Relaxed crystal structures

LaFe2Sb2 (I4/mmm), relaxed in r2SCAN:
{"group": "I4/mmm", "cell": {"a": 4.137, "c": 13.339}, "sites": [["La", "2a", 0, 0, 0], ["Fe", "4d", 0, 0.5, 0.25], ["Sb", "4e", 0, 0, 0.3698]]}
